Relaxed crystal structures

SrB2O4 (Pbcn), relaxed in r2SCAN+rVV10:
{"group": "Pbcn", "cell": {"a": 12.038, "b": 4.332, "c": 6.476}, "sites": [["Sr", "4c", 0, 0.2607, 0.25], ["B", "8d", 0.1943, 0.8315, 0.1274], ["O", "8d", 0.0912, 0.7362, 0.0967], ["O", "8d", 0.2108, 0.1519, 0.1478]]}

SrB2O4 (P63/mcm), relaxed in r2SCAN+rVV10:
{"group": "P6_3/mcm", "cell": {"a": 11.013, "c": 6.362}, "sites": [["Sr", "6g", 0.3393, 0, 0.25], ["B", "12i", 0.2583, 0.5166, 0], ["O", "12i", 0.1898, 0.3796, 0], ["O", "12i", 0.4061, 0.8122, 0]]}

SrSi2O5 (Pnma), relaxed in r2SCAN+rVV10:
{"group": "Pnma", "cell": {"a": 12.738, "b": 7.519, "c": 4.529}, "sites": [["Sr", "4c", 0.0423, 0.75, 0.1858], ["Si", "8d", 0.1788, 0.046, 0.6183], ["O", "8d", 0.2142, 0.9394, 0.3195], ["O", "4c", 0.1511, 0.25, 0.5175], ["O", "8d", 0.0794, 0.9581, 0.7636]]}

Sr2B6O11 (P-1), relaxed in r2SCAN+rVV10:
{"group": "P-1", "cell": {"a": 3.787, "b": 6.889, "c": 9.502, "alpha": 85.87, "beta": 101.48, "gamma": 87.53}, "sites": [["Sr", "2i", 0.1594, 0.2093, 0.8607], ["B", "2i", 0.954, 0.2232, 0.1631], ["B", "2i", 0.3485, 0.4651, 0.2825], ["B", "2i", 0.3742, 0.135, 0.3909], ["O", "2i", 0.7386, 0.1624, 0.0495], ["O", "2i", 0.4391, 0.6461, 0.2763], ["O", "2i", 0.0595, 0.4121, 0.1728], ["O", "2i", 0.1089, 0.0844, 0.2782], ["O", "2i", 0.5082, 0.3151, 0.385], ["O", "1f", 0.5, 0, 0.5]]}

Sr2B6O11 (P2/c), relaxed in r2SCAN+rVV10:
{"group": "P2/c", "cell": {"a": 3.772, "b": 7.017, "c": 19.748, "beta": 95.8}, "sites": [["Sr", "4g", 0.73, 0.1846, 0.9335], ["B", "4g", 0.1809, 0.2457, 0.0779], ["B", "4g", 0.8864, 0.509, 0.1329], ["B", "4g", -0.0171, 0.2077, 0.1898], ["O", "4g", 0.2915, 0.1642, 0.0234], ["O", "4g", 0.7878, 0.6877, 0.1295], ["O", "4g", 0.0913, 0.4363, 0.0816], ["O", "4g", 0.1327, 0.1291, 0.1351], ["O", "4g", 0.8109, 0.3788, 0.1828], ["O", "2e", 0, 0.1117, 0.25]]}

SrB2O4 (R-3c), relaxed in r2SCAN+rVV10:
{"group": "R-3c", "cell": {"a": 6.986, "c": 36.109}, "sites": [["Sr", "6a", 0, 0, 0.25], ["Sr", "12c", 0, 0, 0.3493], ["B", "36f", 0.2173, 0.1842, 0.0399], ["O", "36f", 0.417, 0.3583, 0.0366], ["O", "36f", 0.0319, 0.2114, 0.0413]]}
